Relaxed structures from a DFT study of an adlayer of N(CH3)2 on Al-terminated θ-CuAl2(001)

They can include metastable forms and reference structures, such as a clean host or a free molecule. Learned potentials proposed many of the starting structures, and made any amorphous part.

A slab (Al64C2Cu24H6N), relaxed in rev-vdW-DF2 with the first 48 atoms held:
97
Lattice="12.0884 0 0 0 12.0884 0 0 0 25" pbc="T T F"
Al 3.979 0.957 6
Al 10.023 0.957 6
Al 0.957 2.065 6
Al 7.001 2.065 6
Al 5.088 3.979 6
Al 11.132 3.979 6
Al 2.065 5.088 6
Al 8.11 5.088 6
Al 3.979 7.001 6
Al 10.023 7.001 6
Al 0.957 8.11 6
Al 7.001 8.11 6
Al 5.088 10.023 6
Al 11.132 10.023 6
Al 2.065 11.132 6
Al 8.11 11.132 6
Cu 0 0 7.218
Cu 6.044 0 7.218
Cu 3.022 3.022 7.218
Cu 9.066 3.022 7.218
Cu 0 6.044 7.218
Cu 6.044 6.044 7.218
Cu 3.022 9.066 7.218
Cu 9.066 9.066 7.218
Al 2.065 0.957 8.435
Al 8.11 0.957 8.435
Al 5.088 2.065 8.435
Al 11.132 2.065 8.435
Al 0.957 3.979 8.435
Al 7.001 3.979 8.435
Al 3.979 5.088 8.435
Al 10.023 5.088 8.435
Al 2.065 7.001 8.435
Al 8.11 7.001 8.435
Al 5.088 8.11 8.435
Al 11.132 8.11 8.435
Al 0.957 10.023 8.435
Al 7.001 10.023 8.435
Al 3.979 11.132 8.435
Al 10.023 11.132 8.435
Cu 0 0 9.653
Cu 6.044 0 9.653
Cu 3.022 3.022 9.653
Cu 9.066 3.022 9.653
Cu 0 6.044 9.653
Cu 6.044 6.044 9.653
Cu 3.022 9.066 9.653
Cu 9.066 9.066 9.653
Al 10.003 0.937 10.822
Al 3.952 0.974 10.787
Al 0.945 2.077 10.804
Al 6.981 2.067 10.824
Al 5.106 3.977 10.824
Al 11.143 3.967 10.804
Al 2.085 5.107 10.821
Al 8.136 5.07 10.787
Al 3.972 6.994 10.781
Al 10.04 6.974 10.787
Al 0.955 8.129 10.824
Al 11.134 10.004 10.824
Al 8.116 11.138 10.779
Al 2.048 11.158 10.787
Al 6.982 8.13 10.874
Al 5.108 10.004 10.874
Cu 9.062 2.983 12.119
Cu 3.026 3.06 12.118
Cu 0.038 6.048 12.118
Cu 6.082 6.063 12.141
Cu 9.049 9.027 12.14
Cu 3.041 9.104 12.141
Cu 6.005 12.07 12.14
Cu 12.05 12.084 12.119
Al 8.334 6.776 12.941
Al 3.753 11.356 12.941
Al 8.105 0.902 13.114
Al 5.101 2.107 13.104
Al 11.157 2.091 13.096
Al 6.986 3.938 13.104
Al 0.932 3.954 13.097
Al 3.982 5.142 13.115
Al 2.12 7.004 13.115
Al 5.031 8.053 13.139
Al 11.174 8.123 13.104
Al 0.916 10.008 13.104
Al 7.071 10.092 13.146
Al 9.969 11.127 13.114
Al 1.927 1.094 13.202
Al 10.161 4.949 13.202
N 6.05 9.072 14.58
H 7.552 7.57 14.925
H 4.554 10.58 14.925
C 6.879 8.238 15.486
C 5.218 9.902 15.486
H 6.239 7.604 16.123
H 7.508 8.875 16.13
H 4.58 9.264 16.12
H 5.856 10.527 16.133

A slab (Al64C2Cu24H6N), relaxed in rev-vdW-DF2 with the first 48 atoms held:
97
Lattice="12.0884 0 0 0 12.0884 0 0 0 25" pbc="T T F"
Al 3.979 0.957 6
Al 10.023 0.957 6
Al 0.957 2.065 6
Al 7.001 2.065 6
Al 5.088 3.979 6
Al 11.132 3.979 6
Al 2.065 5.088 6
Al 8.11 5.088 6
Al 3.979 7.001 6
Al 10.023 7.001 6
Al 0.957 8.11 6
Al 7.001 8.11 6
Al 5.088 10.023 6
Al 11.132 10.023 6
Al 2.065 11.132 6
Al 8.11 11.132 6
Cu 0 0 7.218
Cu 6.044 0 7.218
Cu 3.022 3.022 7.218
Cu 9.066 3.022 7.218
Cu 0 6.044 7.218
Cu 6.044 6.044 7.218
Cu 3.022 9.066 7.218
Cu 9.066 9.066 7.218
Al 2.065 0.957 8.435
Al 8.11 0.957 8.435
Al 5.088 2.065 8.435
Al 11.132 2.065 8.435
Al 0.957 3.979 8.435
Al 7.001 3.979 8.435
Al 3.979 5.088 8.435
Al 10.023 5.088 8.435
Al 2.065 7.001 8.435
Al 8.11 7.001 8.435
Al 5.088 8.11 8.435
Al 11.132 8.11 8.435
Al 0.957 10.023 8.435
Al 7.001 10.023 8.435
Al 3.979 11.132 8.435
Al 10.023 11.132 8.435
Cu 0 0 9.653
Cu 6.044 0 9.653
Cu 3.022 3.022 9.653
Cu 9.066 3.022 9.653
Cu 0 6.044 9.653
Cu 6.044 6.044 9.653
Cu 3.022 9.066 9.653
Cu 9.066 9.066 9.653
Al 8.128 5.118 10.747
Al 10.033 0.941 10.805
Al 3.968 0.95 10.819
Al 0.962 2.069 10.814
Al 6.994 2.084 10.818
Al 5.118 3.991 10.827
Al 11.159 3.96 10.798
Al 2.079 5.111 10.815
Al 3.98 7.005 10.828
Al 0.936 8.102 10.801
Al 7.004 8.106 10.84
Al 5.085 10.005 10.814
Al 11.147 9.994 10.77
Al 8.126 11.159 10.79
Al 10.009 7.039 10.883
Al 2.071 11.126 10.855
Cu 6.037 0.027 12.12
Cu 3.05 3.049 12.129
Cu 9.083 2.967 12.103
Cu 9.039 9.1 12.068
Cu 0.038 12.054 12.127
Cu 6.114 6.094 12.177
Cu 12.035 6.078 12.175
Cu 2.963 9.067 12.156
Al 9.852 5.111 12.916
Al 6.924 10.005 13.038
Al 8.161 0.886 13.092
Al 2.116 0.953 13.113
Al 11.202 2.075 13.09
Al 5.19 2.175 13.079
Al 0.937 3.963 13.096
Al 7.083 4.026 13.139
Al 3.987 5.148 13.106
Al 2.072 6.952 13.116
Al 5.079 8.146 13.134
Al 0.697 9.777 13.063
Al 10.039 11.142 13.064
Al 3.95 11.165 13.111
Al 8.166 7.149 13.395
Al 10.815 8.003 13.473
N 9.443 7.637 14.966
H 8.83 9.673 15.114
H 10.045 5.634 15.403
C 9.115 8.837 15.768
C 9.794 6.569 15.927
H 8.272 8.628 16.449
H 9.981 9.154 16.376
H 10.667 6.866 16.535
H 8.95 6.362 16.609

A slab (Al64C4Cu24H12N2), relaxed in rev-vdW-DF2 with the first 48 atoms held:
106
Lattice="12.0884 0 0 0 12.0884 0 0 0 25" pbc="T T F"
Al 3.979 0.957 6
Al 10.023 0.957 6
Al 0.957 2.065 6
Al 7.001 2.065 6
Al 5.088 3.979 6
Al 11.132 3.979 6
Al 2.065 5.088 6
Al 8.11 5.088 6
Al 3.979 7.001 6
Al 10.023 7.001 6
Al 0.957 8.11 6
Al 7.001 8.11 6
Al 5.088 10.023 6
Al 11.132 10.023 6
Al 2.065 11.132 6
Al 8.11 11.132 6
Cu 0 0 7.218
Cu 6.044 0 7.218
Cu 3.022 3.022 7.218
Cu 9.066 3.022 7.218
Cu 0 6.044 7.218
Cu 6.044 6.044 7.218
Cu 3.022 9.066 7.218
Cu 9.066 9.066 7.218
Al 2.065 0.957 8.435
Al 8.11 0.957 8.435
Al 5.088 2.065 8.435
Al 11.132 2.065 8.435
Al 0.957 3.979 8.435
Al 7.001 3.979 8.435
Al 3.979 5.088 8.435
Al 10.023 5.088 8.435
Al 2.065 7.001 8.435
Al 8.11 7.001 8.435
Al 5.088 8.11 8.435
Al 11.132 8.11 8.435
Al 0.957 10.023 8.435
Al 7.001 10.023 8.435
Al 3.979 11.132 8.435
Al 10.023 11.132 8.435
Cu 0 0 9.653
Cu 6.044 0 9.653
Cu 3.022 3.022 9.653
Cu 9.066 3.022 9.653
Cu 0 6.044 9.653
Cu 6.044 6.044 9.653
Cu 3.022 9.066 9.653
Cu 9.066 9.066 9.653
Al 0.928 2.049 10.746
Al 5.117 3.994 10.746
Al 0.927 8.094 10.746
Al 5.117 10.04 10.745
Al 10.021 0.939 10.812
Al 7.014 2.096 10.789
Al 11.121 3.949 10.791
Al 8.111 5.106 10.812
Al 10.021 6.982 10.812
Al 7.011 8.139 10.791
Al 11.119 9.992 10.789
Al 8.112 11.15 10.812
Al 3.952 0.946 10.88
Al 2.094 5.097 10.88
Al 3.951 6.992 10.88
Al 2.093 11.142 10.88
Cu 6.027 0.079 12.134
Cu 9.067 3.024 12.113
Cu 0.025 5.966 12.136
Cu 6.019 6.122 12.136
Cu 9.066 9.065 12.113
Cu 0.018 12.01 12.134
Cu 3.022 3.016 12.156
Cu 3.022 9.072 12.156
Al 5.293 2.322 12.939
Al 0.761 3.717 12.941
Al 5.284 8.372 12.941
Al 0.752 9.766 12.938
Al 8.146 0.949 13.1
Al 1.985 0.999 13.125
Al 4.048 5.033 13.123
Al 9.99 5.099 13.099
Al 8.142 6.99 13.099
Al 1.996 7.055 13.122
Al 4.061 11.089 13.125
Al 9.987 11.14 13.1
Al 11.012 1.886 13.222
Al 7.12 4.162 13.224
Al 11.012 7.927 13.223
Al 7.121 10.202 13.222
N 3.023 0 14.569
N 3.022 6.044 14.567
H 4.503 1.521 14.915
H 1.419 4.654 14.914
H 4.625 7.435 14.914
H 1.543 10.566 14.915
C 3.841 0.843 15.474
C 2.171 5.234 15.472
C 3.873 6.856 15.471
C 2.205 11.245 15.475
H 4.479 0.214 16.119
H 3.191 1.466 16.114
H 2.784 4.525 16.055
H 3.259 7.565 16.053
H 2.854 10.623 16.115
H 1.566 11.874 16.118
H 1.621 5.889 16.17
H 4.422 6.202 16.171

A slab (Al64C4Cu24H12N2), relaxed in rev-vdW-DF2 with the first 48 atoms held:
106
Lattice="12.0884 0 0 0 12.0884 0 0 0 25" pbc="T T F"
Al 3.979 0.957 6
Al 10.023 0.957 6
Al 0.957 2.065 6
Al 7.001 2.065 6
Al 5.088 3.979 6
Al 11.132 3.979 6
Al 2.065 5.088 6
Al 8.11 5.088 6
Al 3.979 7.001 6
Al 10.023 7.001 6
Al 0.957 8.11 6
Al 7.001 8.11 6
Al 5.088 10.023 6
Al 11.132 10.023 6
Al 2.065 11.132 6
Al 8.11 11.132 6
Cu 0 0 7.218
Cu 6.044 0 7.218
Cu 3.022 3.022 7.218
Cu 9.066 3.022 7.218
Cu 0 6.044 7.218
Cu 6.044 6.044 7.218
Cu 3.022 9.066 7.218
Cu 9.066 9.066 7.218
Al 2.065 0.957 8.435
Al 8.11 0.957 8.435
Al 5.088 2.065 8.435
Al 11.132 2.065 8.435
Al 0.957 3.979 8.435
Al 7.001 3.979 8.435
Al 3.979 5.088 8.435
Al 10.023 5.088 8.435
Al 2.065 7.001 8.435
Al 8.11 7.001 8.435
Al 5.088 8.11 8.435
Al 11.132 8.11 8.435
Al 0.957 10.023 8.435
Al 7.001 10.023 8.435
Al 3.979 11.132 8.435
Al 10.023 11.132 8.435
Cu 0 0 9.653
Cu 6.044 0 9.653
Cu 3.022 3.022 9.653
Cu 9.066 3.022 9.653
Cu 0 6.044 9.653
Cu 6.044 6.044 9.653
Cu 3.022 9.066 9.653
Cu 9.066 9.066 9.653
Al 5.085 9.993 10.742
Al 3.99 0.932 10.813
Al 0.972 2.092 10.778
Al 7.002 2.075 10.774
Al 5.116 3.959 10.797
Al 11.167 4.012 10.783
Al 2.076 5.105 10.759
Al 8.128 5.099 10.826
Al 10.017 7.009 10.834
Al 0.96 8.106 10.845
Al 6.978 8.088 10.766
Al 11.141 10.002 10.766
Al 2.073 11.158 10.804
Al 10.014 0.952 10.887
Al 3.959 7.031 10.883
Al 8.13 11.139 10.898
Cu 12.062 0.07 12.145
Cu 3.055 2.966 12.099
Cu 9.135 3.029 12.148
Cu 2.967 9.077 12.08
Cu 6.092 12.033 12.139
Cu 0.044 6.121 12.156
Cu 5.998 6.06 12.175
Cu 8.982 9.074 12.159
Al 3.854 5.095 12.926
Al 11.444 2.392 12.956
Al 6.642 9.666 12.956
Al 0.856 10.026 13.049
Al 2.134 0.89 13.094
Al 8.075 1.04 13.131
Al 5.167 2.057 13.098
Al 7.01 3.945 13.11
Al 10.04 5.151 13.111
Al 8.116 6.943 13.118
Al 3.987 11.115 13.073
Al 10.081 11.053 13.129
Al 11.09 8.158 13.15
Al 1.22 4.242 13.289
Al 2.084 7.101 13.396
Al 4.713 7.943 13.498
N 9.076 12.085 14.559
H 10.689 1.369 14.901
H 7.466 10.705 14.87
N 3.342 7.587 14.985
H 2.73 9.624 15.12
H 3.948 5.589 15.43
C 8.202 11.282 15.449
C 9.942 0.791 15.465
C 3.001 8.787 15.78
C 3.684 6.522 15.95
H 8.799 10.573 16.048
H 9.34 1.499 16.06
H 7.64 11.943 16.132
H 10.491 0.124 16.152
H 2.146 8.579 16.447
H 3.858 9.104 16.402
H 2.83 6.308 16.618
H 4.546 6.825 16.572

A slab (Al64C4Cu24H12N2), relaxed in rev-vdW-DF2 with the first 48 atoms held:
106
Lattice="12.0884 0 0 0 12.0884 0 0 0 25" pbc="T T F"
Al 3.979 0.957 6
Al 10.023 0.957 6
Al 0.957 2.065 6
Al 7.001 2.065 6
Al 5.088 3.979 6
Al 11.132 3.979 6
Al 2.065 5.088 6
Al 8.11 5.088 6
Al 3.979 7.001 6
Al 10.023 7.001 6
Al 0.957 8.11 6
Al 7.001 8.11 6
Al 5.088 10.023 6
Al 11.132 10.023 6
Al 2.065 11.132 6
Al 8.11 11.132 6
Cu 0 0 7.218
Cu 6.044 0 7.218
Cu 3.022 3.022 7.218
Cu 9.066 3.022 7.218
Cu 0 6.044 7.218
Cu 6.044 6.044 7.218
Cu 3.022 9.066 7.218
Cu 9.066 9.066 7.218
Al 2.065 0.957 8.435
Al 8.11 0.957 8.435
Al 5.088 2.065 8.435
Al 11.132 2.065 8.435
Al 0.957 3.979 8.435
Al 7.001 3.979 8.435
Al 3.979 5.088 8.435
Al 10.023 5.088 8.435
Al 2.065 7.001 8.435
Al 8.11 7.001 8.435
Al 5.088 8.11 8.435
Al 11.132 8.11 8.435
Al 0.957 10.023 8.435
Al 7.001 10.023 8.435
Al 3.979 11.132 8.435
Al 10.023 11.132 8.435
Cu 0 0 9.653
Cu 6.044 0 9.653
Cu 3.022 3.022 9.653
Cu 9.066 3.022 9.653
Cu 0 6.044 9.653
Cu 6.044 6.044 9.653
Cu 3.022 9.066 9.653
Cu 9.066 9.066 9.653
Al 3.972 0.968 10.795
Al 0.972 2.095 10.778
Al 6.984 2.065 10.781
Al 5.112 3.965 10.822
Al 11.161 3.997 10.775
Al 2.087 5.109 10.81
Al 8.145 5.071 10.792
Al 3.971 6.994 10.761
Al 10.033 6.99 10.796
Al 0.943 8.136 10.822
Al 6.963 8.095 10.819
Al 5.075 9.988 10.82
Al 11.131 10.006 10.775
Al 2.051 11.17 10.795
Al 9.988 0.917 10.854
Al 8.112 11.129 10.879
Cu 12.041 0.034 12.122
Cu 3.057 3.044 12.113
Cu 9.101 2.984 12.119
Cu 6.075 6.024 12.13
Cu 0.025 6.082 12.113
Cu 3.003 9.104 12.132
Cu 8.987 9.053 12.177
Cu 6.054 12.015 12.182
Al 11.326 2.273 12.916
Al 8.313 6.787 12.95
Al 3.781 11.341 12.949
Al 6.736 9.752 12.987
Al 8.076 1 13.117
Al 5.134 2.065 13.115
Al 7.018 3.913 13.104
Al 3.971 5.09 13.111
Al 2.068 6.997 13.111
Al 11.132 8.151 13.114
Al 0.89 10.043 13.103
Al 10.096 11.017 13.149
Al 1.959 1.089 13.186
Al 1.075 4.097 13.199
Al 10.164 4.981 13.192
Al 4.733 7.755 13.263
N 9.109 -0.001 14.569
N 5.774 8.798 14.599
H 10.793 1.296 14.896
H 7.204 7.234 14.932
H 4.196 10.214 14.929
H 7.493 10.747 14.916
C 9.976 0.813 15.456
C 6.632 7.987 15.496
C 4.952 9.647 15.495
C 8.24 11.318 15.485
H 9.395 1.601 15.964
H 7.345 8.62 16.049
H 5.576 10.364 16.054
H 8.834 10.612 16.091
H 10.453 0.17 16.216
H 6.009 7.439 16.224
H 4.407 9.017 16.219
H 7.692 11.997 16.161

A slab (Al64C4Cu24H12N2), relaxed in rev-vdW-DF2 with the first 48 atoms held:
106
Lattice="12.0884 0 0 0 12.0884 0 0 0 25" pbc="T T F"
Al 3.979 0.957 6
Al 10.023 0.957 6
Al 0.957 2.065 6
Al 7.001 2.065 6
Al 5.088 3.979 6
Al 11.132 3.979 6
Al 2.065 5.088 6
Al 8.11 5.088 6
Al 3.979 7.001 6
Al 10.023 7.001 6
Al 0.957 8.11 6
Al 7.001 8.11 6
Al 5.088 10.023 6
Al 11.132 10.023 6
Al 2.065 11.132 6
Al 8.11 11.132 6
Cu 0 0 7.218
Cu 6.044 0 7.218
Cu 3.022 3.022 7.218
Cu 9.066 3.022 7.218
Cu 0 6.044 7.218
Cu 6.044 6.044 7.218
Cu 3.022 9.066 7.218
Cu 9.066 9.066 7.218
Al 2.065 0.957 8.435
Al 8.11 0.957 8.435
Al 5.088 2.065 8.435
Al 11.132 2.065 8.435
Al 0.957 3.979 8.435
Al 7.001 3.979 8.435
Al 3.979 5.088 8.435
Al 10.023 5.088 8.435
Al 2.065 7.001 8.435
Al 8.11 7.001 8.435
Al 5.088 8.11 8.435
Al 11.132 8.11 8.435
Al 0.957 10.023 8.435
Al 7.001 10.023 8.435
Al 3.979 11.132 8.435
Al 10.023 11.132 8.435
Cu 0 0 9.653
Cu 6.044 0 9.653
Cu 3.022 3.022 9.653
Cu 9.066 3.022 9.653
Cu 0 6.044 9.653
Cu 6.044 6.044 9.653
Cu 3.022 9.066 9.653
Cu 9.066 9.066 9.653
Al 3.971 0.951 10.782
Al 10.029 0.96 10.778
Al 0.943 2.074 10.826
Al 6.965 2.091 10.826
Al 5.114 3.941 10.827
Al 11.142 3.968 10.827
Al 2.069 5.094 10.778
Al 8.125 5.103 10.812
Al 3.985 7.004 10.779
Al 10.016 6.995 10.782
Al 0.921 8.136 10.825
Al 6.987 8.119 10.826
Al 5.097 10.013 10.827
Al 11.157 9.985 10.827
Al 2.081 11.147 10.811
Al 8.113 11.138 10.778
Cu 6.045 0.023 12.124
Cu 3.029 3.023 12.121
Cu 9.05 3.048 12.142
Cu 6.069 6.013 12.144
Cu 0.001 6.066 12.125
Cu 3.005 9.093 12.143
Cu 9.073 9.067 12.121
Cu 0.024 12.057 12.144
Al 8.2 0.898 12.948
Al 3.908 5.165 12.948
Al 2.156 6.942 12.948
Al 9.953 11.209 12.948
Al 2.088 0.942 13.122
Al 11.154 2.079 13.109
Al 6.957 3.917 13.094
Al 0.924 3.954 13.096
Al 10.011 5.12 13.121
Al 8.134 6.985 13.121
Al 5.11 8.124 13.109
Al 0.91 9.962 13.094
Al 6.969 10.001 13.096
Al 3.966 11.166 13.121
Al 4.899 1.898 13.22
Al 10.943 7.939 13.221
N 5.953 2.921 14.614
N 11.995 8.965 14.614
H 7.281 1.261 14.966
H 4.506 4.476 14.987
H 1.253 7.32 14.968
H 10.532 10.506 14.985
C 6.797 2.09 15.509
C 5.194 3.806 15.53
C 0.755 8.14 15.512
C 11.231 9.848 15.529
H 7.585 2.694 15.989
H 1.533 8.752 15.998
H 5.879 4.444 16.114
H 11.912 10.497 16.105
H 4.58 3.207 16.224
H 10.627 9.247 16.23
H 6.174 1.625 16.293
H 0.133 7.665 16.29

A slab (Al64C6Cu24H18N3), relaxed in rev-vdW-DF2 with the first 48 atoms held:
115
Lattice="12.0884 0 0 0 12.0884 0 0 0 25" pbc="T T F"
Al 3.979 0.957 6
Al 10.023 0.957 6
Al 0.957 2.065 6
Al 7.001 2.065 6
Al 5.088 3.979 6
Al 11.132 3.979 6
Al 2.065 5.088 6
Al 8.11 5.088 6
Al 3.979 7.001 6
Al 10.023 7.001 6
Al 0.957 8.11 6
Al 7.001 8.11 6
Al 5.088 10.023 6
Al 11.132 10.023 6
Al 2.065 11.132 6
Al 8.11 11.132 6
Cu 0 0 7.218
Cu 6.044 0 7.218
Cu 3.022 3.022 7.218
Cu 9.066 3.022 7.218
Cu 0 6.044 7.218
Cu 6.044 6.044 7.218
Cu 3.022 9.066 7.218
Cu 9.066 9.066 7.218
Al 2.065 0.957 8.435
Al 8.11 0.957 8.435
Al 5.088 2.065 8.435
Al 11.132 2.065 8.435
Al 0.957 3.979 8.435
Al 7.001 3.979 8.435
Al 3.979 5.088 8.435
Al 10.023 5.088 8.435
Al 2.065 7.001 8.435
Al 8.11 7.001 8.435
Al 5.088 8.11 8.435
Al 11.132 8.11 8.435
Al 0.957 10.023 8.435
Al 7.001 10.023 8.435
Al 3.979 11.132 8.435
Al 10.023 11.132 8.435
Cu 0 0 9.653
Cu 6.044 0 9.653
Cu 3.022 3.022 9.653
Cu 9.066 3.022 9.653
Cu 0 6.044 9.653
Cu 6.044 6.044 9.653
Cu 3.022 9.066 9.653
Cu 9.066 9.066 9.653
Al 3.99 6.971 10.729
Al 10.03 6.984 10.741
Al 2.051 11.171 10.748
Al 3.964 0.965 10.796
Al 9.974 0.955 10.8
Al 0.97 2.075 10.785
Al 6.986 2.065 10.759
Al 5.115 3.964 10.814
Al 11.17 3.993 10.781
Al 2.1 5.073 10.775
Al 8.15 5.08 10.789
Al 6.982 8.107 10.832
Al 5.075 9.975 10.829
Al 8.081 11.157 10.814
Al 0.923 8.157 10.855
Al 11.118 10.013 10.885
Cu 3.047 3.024 12.114
Cu 9.097 3.016 12.112
Cu 6.124 6.031 12.118
Cu 0.057 6.085 12.111
Cu 3.002 9.057 12.139
Cu 9.026 9.128 12.214
Cu 6.003 12.023 12.169
Cu 11.99 12.085 12.165
Al 11.316 2.247 12.925
Al 2.259 6.795 12.899
Al 8.355 6.832 12.94
Al 3.743 11.31 12.941
Al 6.763 9.796 12.987
Al 9.742 11.396 12.973
Al 5.079 2.075 13.116
Al 7.014 3.968 13.102
Al 11.06 8.04 13.116
Al 0.999 10.104 13.115
Al 1.919 1.069 13.205
Al 1.071 4.073 13.184
Al 4.144 4.959 13.228
Al 10.199 5 13.193
Al 4.806 7.753 13.223
Al 7.74 1.31 13.261
N 8.818 0.292 14.594
N 5.807 8.808 14.589
N 0.011 9.044 14.56
H 10.185 1.916 14.901
H 7.281 7.284 14.922
H 1.527 7.555 14.892
H 4.212 10.204 14.922
H 10.606 10.52 14.897
H 7.319 10.914 14.929
C 9.677 1.121 15.47
C 6.684 8.019 15.484
C 0.847 8.212 15.455
C 4.949 9.613 15.488
C 11.267 9.857 15.471
C 8.025 11.531 15.503
H 10.444 0.513 15.979
H 7.377 8.673 16.041
H 0.215 7.565 16.089
H 1.471 8.85 16.107
H 10.635 9.21 16.105
H 5.548 10.306 16.103
H 11.9 10.486 16.122
H 8.672 10.864 16.099
H 7.433 0.066 16.196
H 9.062 1.626 16.236
H 6.076 7.45 16.21
H 4.384 8.95 16.168

A slab (Al64C6Cu24H18N3), relaxed in rev-vdW-DF2 with the first 48 atoms held:
115
Lattice="12.0884 0 0 0 12.0884 0 0 0 25" pbc="T T F"
Al 3.979 0.957 6
Al 10.023 0.957 6
Al 0.957 2.065 6
Al 7.001 2.065 6
Al 5.088 3.979 6
Al 11.132 3.979 6
Al 2.065 5.088 6
Al 8.11 5.088 6
Al 3.979 7.001 6
Al 10.023 7.001 6
Al 0.957 8.11 6
Al 7.001 8.11 6
Al 5.088 10.023 6
Al 11.132 10.023 6
Al 2.065 11.132 6
Al 8.11 11.132 6
Cu 0 0 7.218
Cu 6.044 0 7.218
Cu 3.022 3.022 7.218
Cu 9.066 3.022 7.218
Cu 0 6.044 7.218
Cu 6.044 6.044 7.218
Cu 3.022 9.066 7.218
Cu 9.066 9.066 7.218
Al 2.065 0.957 8.435
Al 8.11 0.957 8.435
Al 5.088 2.065 8.435
Al 11.132 2.065 8.435
Al 0.957 3.979 8.435
Al 7.001 3.979 8.435
Al 3.979 5.088 8.435
Al 10.023 5.088 8.435
Al 2.065 7.001 8.435
Al 8.11 7.001 8.435
Al 5.088 8.11 8.435
Al 11.132 8.11 8.435
Al 0.957 10.023 8.435
Al 7.001 10.023 8.435
Al 3.979 11.132 8.435
Al 10.023 11.132 8.435
Cu 0 0 9.653
Cu 6.044 0 9.653
Cu 3.022 3.022 9.653
Cu 9.066 3.022 9.653
Cu 0 6.044 9.653
Cu 6.044 6.044 9.653
Cu 3.022 9.066 9.653
Cu 9.066 9.066 9.653
Al 11.164 3.979 10.738
Al 3.958 0.964 10.802
Al 0.976 2.09 10.766
Al 6.983 2.059 10.778
Al 5.118 3.955 10.779
Al 8.147 5.07 10.79
Al 3.977 6.998 10.752
Al 10.031 6.989 10.779
Al 6.971 8.106 10.793
Al 5.056 9.983 10.816
Al 11.153 9.998 10.764
Al 2.041 11.155 10.795
Al 9.991 0.918 10.87
Al 2.058 5.119 10.898
Al 0.977 8.102 10.863
Al 8.1 11.126 10.888
Cu 12.058 0.075 12.13
Cu 9.096 2.953 12.119
Cu 0.018 6.084 12.084
Cu 6.12 6.059 12.112
Cu 3.005 3.08 12.151
Cu 2.969 9.057 12.167
Cu 8.983 9.079 12.179
Cu 6.013 11.99 12.188
Al 11.407 2.357 12.923
Al 4.045 5.12 12.963
Al 8.348 6.808 12.952
Al 6.673 9.692 12.98
Al 3.737 11.32 12.959
Al 8.017 0.978 13.126
Al 5.11 2.069 13.104
Al 7.009 3.909 13.086
Al 10.152 4.954 13.135
Al 11.153 8.195 13.059
Al 0.905 10.087 13.14
Al 10.107 11.067 13.124
Al 1.956 1.125 13.225
Al 4.622 7.681 13.329
Al 1.973 6.89 13.427
Al 1.078 4.248 13.462
N 9.086 0 14.558
N 5.732 8.742 14.606
H 10.428 1.645 14.874
H 7.105 7.128 14.92
H 7.749 10.469 14.889
N 1.474 5.554 14.977
H 4.204 10.206 14.951
H 11.565 6.276 15.14
C 9.883 0.879 15.446
H 3.44 4.83 15.397
C 6.587 7.915 15.49
C 4.953 9.622 15.509
C 8.306 11.221 15.466
C 0.296 5.929 15.787
C 2.527 5.145 15.927
H 10.62 0.293 16.021
H 7.343 8.525 16.012
H 5.609 10.325 16.048
H 7.588 11.815 16.057
H 9.22 1.413 16.15
H 5.965 7.406 16.249
H 8.977 10.68 16.156
H 4.403 9.015 16.25
H 12.018 5.07 16.378
H 2.183 4.295 16.545
H 0.554 6.746 16.485
H 2.796 5.979 16.601
